Relaxed structures from a DFT study of these cases:
- tetrakis(dimethylamido)hafnium adsorbed on a full inhibitor layer of butanethiol (bound by BuSH + OH* → C4H9S* + H2O; 5.2 per nm²) on amorphous InGaZnO4 with 6.9 OH per nm²
- the reaction [C4H9S]* + Hf(NMe2)4 → NMe2* + [C4H9S]Hf(NMe2)3 (Hf(NMe2)4 = tetrakis(dimethylamido)hafnium) at a full inhibitor layer of butanethiol (bound by BuSH + OH* → C4H9S* + H2O; 5.2 per nm²) on amorphous InGaZnO4 with 6.9 OH per nm²
- the reaction O-H* + Hf(NMe2)4 → O-Hf(NMe2)3* + HNMe2 (Hf(NMe2)4 = tetrakis(dimethylamido)hafnium) at a full inhibitor layer of butanethiol (bound by BuSH + OH* → C4H9S* + H2O; 5.2 per nm²) on amorphous InGaZnO4 with 6.9 OH per nm²
- tetrakis(dimethylamido)hafnium adsorbed on a full inhibitor layer of butanethiol (bound by BuSH + OH* → C4H9S* + H2O; 5.2 per nm²), less one molecule per cell, on amorphous InGaZnO4 with 6.9 OH per nm²
- the reaction O-H* + Hf(NMe2)4 → O-Hf(NMe2)3* + HNMe2 (Hf(NMe2)4 = tetrakis(dimethylamido)hafnium) at a full inhibitor layer of butanethiol (bound by BuSH + OH* → C4H9S* + H2O; 5.2 per nm²), less one molecule per cell, on amorphous InGaZnO4 with 6.9 OH per nm²
- the reaction [C4H9S]* + Hf(NMe2)4 → NMe2* + [C4H9S]Hf(NMe2)3 (Hf(NMe2)4 = tetrakis(dimethylamido)hafnium) at a full inhibitor layer of butanethiol (bound by BuSH + OH* → C4H9S* + H2O; 5.2 per nm²), less one molecule per cell, on amorphous InGaZnO4 with 6.9 OH per nm²

They can include metastable forms and reference structures, such as a clean host or a free molecule. Learned potentials proposed many of the starting structures, and made any amorphous part.

A slab (C32Ga12H86HfIn12N4O49S6Zn12), relaxed in r2SCAN+rVV10 with the first 49 atoms held:
214
Lattice="10.829 0 0 0.3179 10.7511 0 0 0 35" pbc="T T F"
H 6.159 1.301 6.038
H 9.985 6.903 6
O 6.706 1.677 6.732
H 1.831 8.44 6.737
O 10.09 6.826 6.95
O 8.868 9.608 7.05
H 6.772 5.285 7.134
O 2.513 8.651 7.381
H 3.297 10.146 7.561
Zn 3.717 7.121 7.902
Zn 6.086 3.032 8.03
O 6.423 4.947 7.963
O 2.601 5.678 8.016
In 7.698 0.346 8.124
Zn 0.766 6.134 8.088
Ga 9.493 8.29 8.071
O 3.888 10.652 8.162
O 5.386 7.717 8.442
O 4.489 2.702 9.114
O 0.259 7.92 9.051
O 1.716 3.176 9.243
Zn 1.709 9.127 9.236
Ga 4.83 9.322 9.173
O 7.258 2.042 9.269
In 2.622 1.39 9.402
H 9.552 5.044 9.396
O 10.501 5.272 9.447
O 6.345 10.305 9.376
O 8.415 7.617 9.45
In 3.377 4.463 9.578
In 6.727 6.307 9.645
O 9.246 10.389 9.787
O 0.994 0.127 9.881
O 3.435 8.629 10.243
In 5.629 1.426 10.6
O 8.09 4.944 10.619
O 4.987 5.459 10.582
Ga 10.218 0.599 10.681
O 9.913 2.411 10.734
Zn 8.079 2.971 10.749
In 10.23 7.105 10.838
In 7.68 9.351 10.783
In 0.573 3.853 10.89
O 3.678 0.929 11.12
O 2.184 5.177 11.183
Zn 4.381 7.154 11.381
O 6.287 7.765 11.385
O 6.467 2.804 11.964
Zn 2.419 8.977 11.968
O 0.605 8.506 11.736
O 6.626 0.124 11.96
O 10.363 5.428 12.201
Zn 5.664 4.575 12.313
O 8.805 8.277 12.316
O 1.552 2.381 12.41
O 10.018 0.303 12.524
Ga 8.643 4.898 12.579
Ga 2.97 1.221 12.779
O 3.344 7.441 12.952
Ga 10.282 9.278 12.97
O 7.084 5.739 13.144
Ga 7.138 7.601 13.144
In 2.397 5.51 13.216
O 8.762 3.1 13.371
O 2.748 10.288 13.359
In 6.633 1.388 13.561
In 10.666 2.136 13.577
O 4.19 4.556 13.644
O 4.425 1.624 13.849
O 5.946 8.779 14.015
Zn 4.046 8.776 14.234
H 0.958 7.349 14.486
O 11.081 8.833 14.529
O 1.25 6.413 14.686
Ga 4.561 3.199 14.837
O 0.604 3.745 14.802
O 7.658 0.151 14.915
O 6.431 3.029 14.987
O 8.954 5.168 14.964
O 8.148 7.926 14.978
Zn 1.594 10.181 15.052
Ga 8.193 3.497 15.194
O 0.16 0.969 15.314
Ga 7.03 9.38 15.403
Ga 10.805 5.354 15.574
Ga 8.241 6.464 16.107
Zn 10.113 8.525 16.127
Zn 9.026 0.706 16.186
S 3.344 9.466 16.295
O 9.12 2.599 16.453
In 0.558 2.616 16.699
S 3.366 2.759 16.67
O 9.965 6.748 16.714
H 6.357 1.011 16.837
H 2.287 7.349 16.857
O 0.602 4.72 17.239
H 4.229 4.882 17.442
H 3.976 7.464 17.397
C 3.017 7.989 17.353
S 6.762 5.682 17.53
S 6.503 9.438 17.536
C 5.993 0.513 17.737
S 10.391 10.071 17.683
H 4.921 0.711 17.796
C 3.568 4.132 17.875
H 10.906 5.14 17.927
H 2.579 4.571 17.988
C 2.558 8.395 18.747
H 1.655 9.005 18.66
H 7.769 0.779 18.94
H 6.684 2.146 18.898
H 8.744 6.088 18.871
H 4.026 9.939 18.905
C 6.708 1.053 18.964
H 8.533 9.232 18.952
S 0.852 1.954 19.056
C 7.672 6.158 19.067
H 9.966 8.203 19.078
C 9.611 9.237 19.117
H 5.181 3.526 19.173
C 4.092 3.624 19.208
H 7.433 7.205 19.268
H 2.27 7.476 19.274
H 3.675 2.632 19.403
H 9.741 3.355 19.441
C 3.606 9.16 19.548
H 4.44 8.489 19.787
C 10.708 3.239 19.938
H 0.409 4.197 19.891
H 7.515 4.241 20.039
H 5.003 0.868 20.239
C 7.283 5.291 20.25
H 4.045 5.565 20.16
C 6.067 0.611 20.271
C 3.667 4.548 20.34
H 2.576 4.626 20.314
H 9.408 0.196 20.407
H 6.203 5.354 20.403
C 9.979 9.885 20.436
H 6.427 10.268 20.351
H 2.296 10.557 20.54
H 11.061 9.84 20.592
C 3.054 9.817 20.806
H 9.091 5.689 21.348
H 9.935 1.902 21.433
H 6.601 2.344 21.439
C 10.503 2.836 21.396
H 3.842 10.34 21.352
H 7.777 1.04 21.536
C 6.71 1.259 21.486
C 8.007 5.752 21.513
H 0.795 7.488 21.518
H 9.458 8.114 21.518
H 2.61 9.096 21.495
H 8.174 9.301 21.456
H 1.638 2.009 21.645
H 1.098 5.745 21.571
H 2.456 6.878 21.557
C 9.257 9.187 21.583
C 4.109 4.048 21.706
H 7.788 6.812 21.669
H 5.195 4.016 21.784
H 3.743 3.034 21.88
H 9.878 3.598 21.877
H 5.34 8.539 21.946
C 1.45 6.716 21.952
C 0.961 2.671 22.194
H 1.469 3.639 22.265
H 6.256 0.92 22.42
H 3.733 4.68 22.517
H 5.011 6.905 22.546
H 7.786 3.907 22.65
C 7.626 4.981 22.769
C 5.316 7.914 22.852
H 6.575 5.134 23.018
C 9.678 9.691 22.954
H 9.162 0.008 23.064
H 10.748 9.527 23.112
H 6.351 7.843 23.228
N 1.451 6.742 23.395
H 4.726 10.497 23.412
H 0.264 1.122 23.535
C 0.724 2.111 23.589
H 8.216 5.313 23.626
H 10.741 5.31 23.632
H 10.177 6.987 23.561
H 9.142 9.173 23.753
C 10.992 6.343 23.926
N 4.421 8.449 23.856
H 1.66 2.011 24.143
H 10.887 2.754 24.172
C 4.801 9.787 24.25
H 5.842 9.822 24.609
Hf 2.97 7.266 24.667
H 3.793 3.513 24.753
H 1.563 9.643 24.836
H 2.208 4.282 24.916
H 10.986 6.392 25.019
H 4.159 10.151 25.054
C 3.212 4.239 25.344
H 5.807 4.795 25.318
N 3.828 5.547 25.333
H 5.649 6.493 25.796
C 5.176 5.509 25.867
C 1.47 9.436 25.911
H 0.394 9.38 26.134
N 2.171 8.216 26.266
H 3.131 3.835 26.365
H 1.877 10.311 26.439
H 5.186 5.206 26.924
C 2.089 7.918 27.675
H 2.641 7.004 27.899
H 1.048 7.778 28.004
H 2.513 8.73 28.285

A slab (C32Ga12H86HfIn12N4O49S6Zn12), relaxed in r2SCAN+rVV10 with the first 49 atoms held:
214
Lattice="10.829 0 0 0.3179 10.7511 0 0 0 35" pbc="T T F"
H 6.159 1.301 6.038
H 9.985 6.903 6
O 6.706 1.677 6.732
H 1.831 8.44 6.737
O 10.09 6.826 6.95
O 8.868 9.608 7.05
H 6.772 5.285 7.134
O 2.513 8.651 7.381
H 3.297 10.146 7.561
Zn 3.717 7.121 7.902
Zn 6.086 3.032 8.03
O 6.423 4.947 7.963
O 2.601 5.678 8.016
In 7.698 0.346 8.124
Zn 0.766 6.134 8.088
Ga 9.493 8.29 8.071
O 3.888 10.652 8.162
O 5.386 7.717 8.442
O 4.489 2.702 9.114
O 0.259 7.92 9.051
O 1.716 3.176 9.243
Zn 1.709 9.127 9.236
Ga 4.83 9.322 9.173
O 7.258 2.042 9.269
In 2.622 1.39 9.402
H 9.552 5.044 9.396
O 10.501 5.272 9.447
O 6.345 10.305 9.376
O 8.415 7.617 9.45
In 3.377 4.463 9.578
In 6.727 6.307 9.645
O 9.246 10.389 9.787
O 0.994 0.127 9.881
O 3.435 8.629 10.243
In 5.629 1.426 10.6
O 8.09 4.944 10.619
O 4.987 5.459 10.582
Ga 10.218 0.599 10.681
O 9.913 2.411 10.734
Zn 8.079 2.971 10.749
In 10.23 7.105 10.838
In 7.68 9.351 10.783
In 0.573 3.853 10.89
O 3.678 0.929 11.12
O 2.184 5.177 11.183
Zn 4.381 7.154 11.381
O 6.287 7.765 11.385
O 6.467 2.804 11.964
Zn 2.419 8.977 11.968
O 0.612 8.486 11.753
O 6.621 0.12 11.966
O 10.375 5.419 12.196
Zn 5.68 4.579 12.313
O 8.811 8.272 12.302
O 1.542 2.392 12.421
O 10.025 0.284 12.527
Ga 8.664 4.89 12.608
Ga 2.965 1.237 12.778
O 3.352 7.457 12.956
Ga 10.285 9.26 12.982
Ga 7.141 7.607 13.131
In 2.418 5.53 13.203
O 7.096 5.744 13.153
O 2.728 10.304 13.35
O 8.767 3.069 13.37
In 6.62 1.382 13.565
In 10.666 2.112 13.599
O 4.2 4.567 13.64
O 4.409 1.633 13.865
O 5.95 8.774 14.012
Zn 4.056 8.841 14.202
H 0.935 7.3 14.505
O 11.065 8.797 14.551
O 1.241 6.364 14.69
Ga 4.568 3.218 14.844
O 0.617 3.682 14.875
O 9.008 5.142 14.881
O 8.175 7.956 14.945
O 7.588 0.159 14.978
O 6.438 3.035 14.957
Zn 1.571 10.158 15.047
Ga 8.193 3.492 15.192
O 0.118 0.927 15.335
Ga 7.006 9.355 15.429
Ga 10.823 5.299 15.613
Ga 8.255 6.443 15.986
Zn 8.967 0.714 16.224
Zn 10.1 8.503 16.16
S 3.325 9.44 16.279
H 2.58 7.135 16.407
O 9.102 2.605 16.471
In 0.544 2.558 16.738
S 3.425 2.844 16.72
O 9.942 6.705 16.699
H 6.063 0.892 16.913
C 3.09 7.807 17.096
H 4.039 5.133 17.208
O 0.534 4.654 17.321
S 6.67 5.638 17.25
H 4.115 7.454 17.251
S 6.431 9.297 17.555
S 10.299 10.057 17.719
C 5.718 0.336 17.787
H 4.63 0.409 17.811
C 3.545 4.345 17.774
H 2.52 4.659 17.958
H 10.812 5.084 17.983
H 1.329 8.239 18.25
C 2.355 7.898 18.417
H 8.269 6.754 18.697
H 2.278 6.876 18.805
H 5.34 3.909 18.86
H 8.775 4.268 18.892
C 7.492 6.007 18.862
H 7.413 0.837 19.028
C 6.32 0.922 19.047
S 0.921 1.627 18.974
H 6.101 1.995 19.025
H 8.459 9.206 19.025
C 4.282 4.082 19.073
H 2.907 9.843 19.141
C 9.53 9.309 19.21
H 9.969 8.308 19.273
C 3.025 8.798 19.448
H 3.902 3.164 19.536
H 4.472 6.177 19.541
H 6.725 6.476 19.484
H 4.104 8.599 19.466
C 8.069 4.785 19.553
H 7.273 4.059 19.747
H 1.834 3.693 19.916
H 10.903 3.631 20.03
C 4.124 5.26 20.031
C 0.986 3.042 20.134
H 3.056 5.416 20.226
H 4.663 0.32 20.264
C 5.757 0.337 20.336
H 9.034 0.333 20.417
H 6.388 10.042 20.441
C 9.824 10.098 20.473
H 10.897 10.292 20.553
H 9.744 5.562 20.684
H 1.339 8.617 20.794
C 2.432 8.593 20.835
C 8.732 5.185 20.876
H 2.537 0.963 21.112
H 5.924 5.008 21.228
H 8.184 6.032 21.307
H 2.723 7.626 21.256
C 4.841 5.069 21.357
H 5.825 2.175 21.474
H 9.21 3.146 21.453
H 2.75 9.367 21.537
C 6.178 1.143 21.556
H 7.266 1.18 21.648
C 1.094 2.488 21.554
H 8.256 9.181 21.639
H 0.257 1.803 21.734
H 3.239 2.457 21.691
H 9.796 8.351 21.734
C 9.337 9.348 21.71
C 2.403 1.765 21.844
H 4.516 4.144 21.84
C 8.768 4.046 21.887
H 6.001 7.853 21.932
H 4.635 5.893 22.045
H 7.755 3.787 22.207
H 0.971 3.318 22.259
H 1.655 5.727 22.372
H 5.778 0.727 22.483
H 4.634 8.667 22.708
H 9.345 4.311 22.775
C 5.659 8.326 22.869
H 8.897 0.335 23.008
H 6.292 9.212 23.028
C 9.668 10.091 22.997
H 1.164 8.057 23.118
H 10.748 10.22 23.099
C 2.461 1.197 23.255
H 7.474 6.406 23.337
H 1.662 0.468 23.416
H 3.411 0.692 23.447
H 2.638 4.695 23.424
C 1.912 5.512 23.423
H 5.411 4.391 23.938
H 0.994 5.138 23.906
H 9.313 9.553 23.878
H 2.343 1.983 24.007
N 5.732 7.421 23.992
N 2.438 6.678 24.097
C 1.461 7.748 24.13
C 7.087 6.955 24.209
H 7.776 7.791 24.396
H 1.863 8.626 24.643
H 0.542 7.443 24.656
H 4.65 3.032 24.779
C 5.27 3.93 24.921
H 7.138 6.284 25.071
Hf 4.2 6.72 25.14
H 6.261 3.593 25.26
N 4.675 4.868 25.853
H 5.35 9.516 26.253
N 3.899 8.059 26.627
H 3.79 10.165 26.796
C 4.506 9.337 26.921
H 3.976 3.393 27.2
C 4.577 4.315 27.183
H 2.301 6.818 27.209
H 2.003 8.543 27.443
C 2.778 7.764 27.497
H 5.566 4.06 27.59
H 4.114 5.03 27.865
H 4.874 9.385 27.956
H 3.082 7.67 28.549

A slab (C32Ga12H86HfIn12N4O49S6Zn12), relaxed in r2SCAN+rVV10 with the first 49 atoms held:
214
Lattice="10.829 0 0 0.3179 10.7511 0 0 0 35" pbc="T T F"
H 6.159 1.301 6.038
H 9.985 6.903 6
O 6.706 1.677 6.732
H 1.831 8.44 6.737
O 10.09 6.826 6.95
O 8.868 9.608 7.05
H 6.772 5.285 7.134
O 2.513 8.651 7.381
H 3.297 10.146 7.561
Zn 3.717 7.121 7.902
Zn 6.086 3.032 8.03
O 6.423 4.947 7.963
O 2.601 5.678 8.016
In 7.698 0.346 8.124
Zn 0.766 6.134 8.088
Ga 9.493 8.29 8.071
O 3.888 10.652 8.162
O 5.386 7.717 8.442
O 4.489 2.702 9.114
O 0.259 7.92 9.051
O 1.716 3.176 9.243
Zn 1.709 9.127 9.236
Ga 4.83 9.322 9.173
O 7.258 2.042 9.269
In 2.622 1.39 9.402
H 9.552 5.044 9.396
O 10.501 5.272 9.447
O 6.345 10.305 9.376
O 8.415 7.617 9.45
In 3.377 4.463 9.578
In 6.727 6.307 9.645
O 9.246 10.389 9.787
O 0.994 0.127 9.881
O 3.435 8.629 10.243
In 5.629 1.426 10.6
O 8.09 4.944 10.619
O 4.987 5.459 10.582
Ga 10.218 0.599 10.681
O 9.913 2.411 10.734
Zn 8.079 2.971 10.749
In 10.23 7.105 10.838
In 7.68 9.351 10.783
In 0.573 3.853 10.89
O 3.678 0.929 11.12
O 2.184 5.177 11.183
Zn 4.381 7.154 11.381
O 6.287 7.765 11.385
O 6.467 2.804 11.964
Zn 2.419 8.977 11.968
O 0.611 8.493 11.744
O 6.618 0.118 11.967
O 10.374 5.423 12.196
Zn 5.677 4.578 12.313
O 8.81 8.272 12.305
O 1.542 2.387 12.417
O 10.019 0.288 12.526
Ga 8.661 4.894 12.6
Ga 2.964 1.231 12.778
O 3.349 7.454 12.956
Ga 10.287 9.263 12.977
Ga 7.14 7.608 13.133
In 2.412 5.524 13.205
O 7.095 5.745 13.152
O 8.767 3.077 13.365
O 2.733 10.298 13.355
In 6.618 1.382 13.565
In 10.664 2.117 13.593
O 4.197 4.565 13.639
O 4.409 1.63 13.862
O 5.947 8.764 14.023
Zn 4.049 8.822 14.216
H 0.939 7.307 14.503
O 11.075 8.798 14.539
O 1.243 6.37 14.692
Ga 4.565 3.214 14.841
O 0.62 3.691 14.862
O 9.003 5.149 14.891
O 7.585 0.163 14.979
O 6.435 3.037 14.957
O 8.184 7.962 14.955
Zn 1.574 10.161 15.052
Ga 8.19 3.497 15.186
O 0.12 0.932 15.326
Ga 7.006 9.358 15.434
Ga 10.822 5.304 15.612
Ga 8.257 6.447 16.004
Zn 10.087 8.5 16.133
Zn 8.968 0.719 16.219
S 3.321 9.442 16.294
O 9.104 2.609 16.46
H 2.456 7.184 16.497
In 0.549 2.56 16.728
S 3.417 2.832 16.711
O 9.949 6.707 16.706
H 6.146 0.907 17.004
C 3.046 7.83 17.144
H 4.055 5.111 17.213
H 4.056 7.418 17.239
O 0.548 4.654 17.313
S 6.662 5.669 17.27
S 6.451 9.288 17.564
S 10.311 10.05 17.692
C 5.77 0.325 17.848
C 3.558 4.323 17.776
H 4.683 0.423 17.852
H 2.538 4.649 17.969
H 10.826 5.078 17.98
H 1.405 8.396 18.415
C 2.409 7.973 18.513
H 8.287 6.722 18.736
H 5.359 3.861 18.839
H 8.78 4.237 18.848
C 7.503 5.979 18.885
H 2.281 6.955 18.904
S 0.883 1.62 18.966
H 8.494 9.212 19.041
C 6.358 0.843 19.147
H 7.451 0.758 19.133
C 4.304 4.035 19.065
H 6.139 1.916 19.184
H 9.982 8.263 19.201
C 9.574 9.279 19.186
H 3.155 9.861 19.203
H 4.28 8.533 19.416
H 3.925 3.109 19.511
C 8.062 4.721 19.522
H 6.745 6.435 19.528
C 3.222 8.807 19.495
H 4.519 6.116 19.577
H 7.26 3.989 19.655
H 1.911 3.648 19.859
H 0.157 3.669 20.028
C 4.155 5.194 20.047
C 1.044 3.039 20.11
H 3.089 5.362 20.239
H 4.688 0.202 20.324
C 5.781 0.188 20.395
H 6.389 9.882 20.433
H 9.176 0.264 20.456
C 9.948 10.018 20.455
H 11.026 10.192 20.483
H 9.693 5.463 20.734
C 8.699 5.022 20.88
C 2.749 8.634 20.93
H 1.674 8.816 21.016
H 2.456 0.83 21.127
H 9.245 2.95 21.214
H 5.939 4.846 21.244
H 2.939 7.619 21.293
C 4.861 4.966 21.374
H 8.11 5.791 21.396
H 3.317 2.302 21.513
C 1.173 2.501 21.533
H 3.251 9.326 21.61
C 6.219 0.902 21.665
H 5.888 1.945 21.651
H 9.963 8.239 21.668
H 8.428 9.086 21.663
C 9.512 9.24 21.691
H 7.307 0.908 21.763
C 2.444 1.701 21.79
H 0.306 1.873 21.764
C 8.784 3.779 21.755
H 4.489 4.064 21.867
H 7.784 3.453 22.048
H 4.702 5.804 22.057
H 6.579 7.599 22.093
H 1.13 3.352 22.223
H 1.71 5.945 22.477
H 5.805 0.436 22.561
H 9.363 3.954 22.664
H 5.069 8.332 22.659
H 9.134 0.188 23.044
C 6.081 8.057 22.964
C 9.906 9.947 22.981
H 10.99 10.077 23.032
C 2.568 1.259 23.241
H 6.632 8.981 23.197
H 3.473 0.669 23.407
H 2.536 4.664 23.385
H 1.736 8.266 23.439
H 1.713 0.647 23.54
C 1.968 5.591 23.489
H 6.255 4.162 23.743
H 7.975 6.328 23.789
H 2.606 2.123 23.912
H 9.597 9.38 23.861
H 5.329 2.681 24.026
H 1.017 5.351 23.994
N 6.046 7.165 24.095
N 2.735 6.571 24.223
C 1.992 7.805 24.403
C 5.816 3.534 24.522
C 7.374 6.823 24.568
H 1.047 7.636 24.944
H 7.932 7.71 24.903
H 2.576 8.532 24.975
H 6.641 3.127 25.129
Hf 4.538 6.297 25.138
N 4.879 4.292 25.323
H 7.32 6.131 25.42
H 3.79 2.61 26.006
C 4.327 3.489 26.394
H 3.62 4.068 26.995
N 4.402 7.194 26.962
H 6.19 8.29 26.957
H 5.109 3.117 27.073
H 2.519 6.303 27.263
C 5.326 8.104 27.599
C 3.236 6.947 27.785
H 4.855 9.076 27.813
H 2.71 7.882 28.032
H 5.696 7.708 28.557
H 3.495 6.456 28.735

A slab (C24Ga12H62In12O49S6Zn12), relaxed in r2SCAN+rVV10 with the first 49 atoms held:
177
Lattice="10.829 0 0 0.3179 10.7511 0 0 0 32.5" pbc="T T F"
H 6.159 1.301 6.038
H 9.985 6.903 6
O 6.706 1.677 6.732
H 1.831 8.44 6.737
O 10.09 6.826 6.95
O 8.868 9.608 7.05
H 6.772 5.285 7.134
O 2.513 8.651 7.381
H 3.297 10.146 7.561
Zn 3.717 7.121 7.902
Zn 6.086 3.032 8.03
O 6.423 4.947 7.963
O 2.601 5.678 8.016
In 7.698 0.346 8.124
Zn 0.766 6.134 8.088
Ga 9.493 8.29 8.071
O 3.888 10.652 8.162
O 5.386 7.717 8.442
O 4.489 2.702 9.114
O 0.259 7.92 9.051
O 1.716 3.176 9.243
Zn 1.709 9.127 9.236
Ga 4.83 9.322 9.173
O 7.258 2.042 9.269
In 2.622 1.39 9.402
H 9.552 5.044 9.396
O 10.501 5.272 9.447
O 6.345 10.305 9.376
O 8.415 7.617 9.45
In 3.377 4.463 9.578
In 6.727 6.307 9.645
O 9.246 10.389 9.787
O 0.994 0.127 9.881
O 3.435 8.629 10.243
In 5.629 1.426 10.6
O 8.09 4.944 10.619
O 4.987 5.459 10.582
Ga 10.218 0.599 10.681
O 9.913 2.411 10.734
Zn 8.079 2.971 10.749
In 10.23 7.105 10.838
In 7.68 9.351 10.783
In 0.573 3.853 10.89
O 3.678 0.929 11.12
O 2.184 5.177 11.183
Zn 4.381 7.154 11.381
O 6.287 7.765 11.385
O 6.467 2.804 11.964
Zn 2.419 8.977 11.968
O 0.612 8.495 11.739
O 6.618 0.116 11.967
O 10.374 5.423 12.195
Zn 5.68 4.578 12.318
O 8.811 8.274 12.305
O 1.54 2.387 12.424
O 10.017 0.289 12.527
Ga 8.661 4.895 12.599
Ga 2.96 1.227 12.776
O 3.353 7.456 12.958
Ga 10.29 9.263 12.977
Ga 7.138 7.612 13.133
In 2.422 5.528 13.202
O 7.096 5.748 13.157
O 8.761 3.077 13.366
O 2.732 10.296 13.358
In 6.621 1.382 13.565
In 10.66 2.116 13.602
O 4.199 4.559 13.642
O 4.41 1.618 13.856
O 5.944 8.761 14.033
Zn 4.046 8.826 14.227
H 0.947 7.299 14.495
O 0.261 8.796 14.532
O 1.25 6.363 14.686
Ga 4.558 3.197 14.835
O 0.614 3.68 14.873
O 9.01 5.151 14.884
O 8.191 7.978 14.949
O 7.576 0.171 14.989
O 6.427 3.036 14.957
Zn 1.576 10.17 15.061
Ga 8.181 3.506 15.184
O 0.11 0.929 15.337
Ga 7.005 9.364 15.439
Ga 10.829 5.299 15.609
Ga 8.269 6.459 15.986
Zn 10.109 8.504 16.128
Zn 8.96 0.723 16.227
S 3.317 9.443 16.309
O 9.091 2.614 16.459
H 2.384 7.212 16.52
In 0.534 2.56 16.745
S 3.403 2.808 16.701
O 9.961 6.709 16.694
H 6.181 0.916 17.123
H 4.097 5.078 17.169
S 6.67 5.68 17.241
H 4.01 7.383 17.216
C 3.014 7.832 17.156
O 0.578 4.664 17.309
S 6.462 9.27 17.573
C 3.602 4.303 17.75
S 10.306 10.045 17.697
C 5.803 0.297 17.941
H 4.716 0.404 17.953
H 2.594 4.652 17.969
H 10.86 5.088 17.979
C 2.425 7.978 18.548
H 1.448 8.468 18.491
H 8.83 4.178 18.706
H 8.322 6.658 18.726
H 5.431 3.83 18.751
C 7.542 5.908 18.853
H 2.244 6.959 18.914
S 0.722 1.653 19.014
C 4.383 3.997 19.013
H 8.508 9.163 19.046
H 9.985 8.189 19.122
H 7.499 0.699 19.217
C 9.591 9.209 19.17
C 6.404 0.739 19.264
H 3.324 9.788 19.261
H 6.147 1.797 19.394
H 4.026 3.059 19.449
C 8.113 4.618 19.409
H 4.354 8.38 19.4
H 7.317 3.874 19.501
H 6.797 6.328 19.534
C 3.322 8.725 19.525
H 4.631 6.056 19.58
H 2.096 3.54 19.693
C 4.256 5.129 20.027
C 1.204 3.059 20.081
H 0.404 3.801 20.088
H 3.193 5.309 20.223
H 6.525 9.665 20.394
H 5.117 10.702 20.447
H 9.255 0.131 20.524
C 10.011 9.881 20.461
H 11.093 10.041 20.461
C 6.212 10.713 20.471
H 9.726 5.327 20.659
C 8.753 4.835 20.779
H 9.39 2.767 20.922
H 2.393 0.687 21.013
C 2.893 8.547 20.975
H 1.877 8.914 21.138
H 3.524 2.002 21.233
H 6.021 4.63 21.192
C 4.964 4.849 21.345
H 2.911 7.492 21.263
H 8.142 5.532 21.365
C 1.458 2.556 21.5
C 8.9 3.524 21.541
C 2.604 1.562 21.635
H 10.041 8.047 21.587
H 8.525 8.922 21.697
H 3.552 9.089 21.658
C 9.613 9.053 21.678
C 6.369 0.554 21.79
H 7.458 0.639 21.816
H 7.917 3.135 21.813
H 4.521 3.986 21.85
H 5.959 1.558 21.935
H 0.545 2.092 21.889
H 4.895 5.702 22.024
H 1.656 3.429 22.137
H 9.479 3.648 22.458
H 6.381 10.695 22.643
C 10.086 9.694 22.976
H 0.347 9.778 22.989
C 2.828 1.137 23.078
H 9.678 10.701 23.088
H 3.643 0.416 23.164
H 1.928 0.675 23.492
H 3.076 1.995 23.71
H 9.785 9.112 23.849
